Computed properties of Zr5GaGe2 (I4/mcm)

This crystal was derived from Zr5GaSn2 (I4/mcm; itself a constructed crystal) by replacing Sn by Ge.

r2SCAN: meta-GGA DFT (VASP), gave the structure
PBEsol: plane-wave DFT (GPAW), relaxed for itself
PET-OMat-S: machine-learned potential, relaxed for itself

Computing times, on virtual CPUs of a shared Intel Xeon server
Method | k-points | One run
r2SCAN (VASP) | 6×6×6 | not given
r2SCAN (GPAW) | 6×6×6 | 20 min on 8 CPUs
PBEsol (GPAW) | 6×6×6 | 7.9 min on 8 CPUs
PET-OMat-S | n/a | under 1 s on 1 CPU
One run is the wall time to compute the 16-atom cell from scratch, at fixed geometry with those k-points, plus any analysis of its bands, orbitals and charges, which differs between methods.

The density of states is a broadened average over interpolated bands, and can be 20% or more from the value at the Fermi level itself.

The crystal is tetragonal (I4/mcm). Its primitive cell in POSCAR format:
Zr5GaGe2
1.0
-5.3856 5.3856 2.7239
5.3856 -5.3856 2.7239
5.3856 5.3856 -2.7239
Ga Zr Ge
2 10 4
Direct
0.75 0.75 0
0.25 0.25 0
0.25 0.75 0.5
0.75 0.25 0.5
0.717 0.5804 0.2974
0.283 0.4196 0.7026
0.5804 0.283 0.8635
0.4196 0.717 0.1365
0.783 0.0804 0.8635
0.217 0.9196 0.1365
0.9196 0.783 0.7026
0.0804 0.217 0.2974
0.1612 0.6612 0.8224
0.8388 0.3388 0.1776
0.6612 0.8388 0.5
0.3388 0.1612 0.5

At 0 K, PET-OMat-S finds no imaginary vibration at the zone centre.

Formation energy (eV/atom): r2SCAN gives −0.755, PBEsol gives −0.748, PET-OMat-S gives −0.669
Volume per atom (Å³): r2SCAN gives 19.75, PBEsol gives 19.13, PET-OMat-S gives 19.82
Bulk modulus (GPa): PET-OMat-S gives 113
Density of states within 0.4 eV of E_F (states/eV per atom): r2SCAN gives 0.81, PBEsol gives 0.89

It has no band gap in r2SCAN, and the states at the Fermi level are mainly Zr d.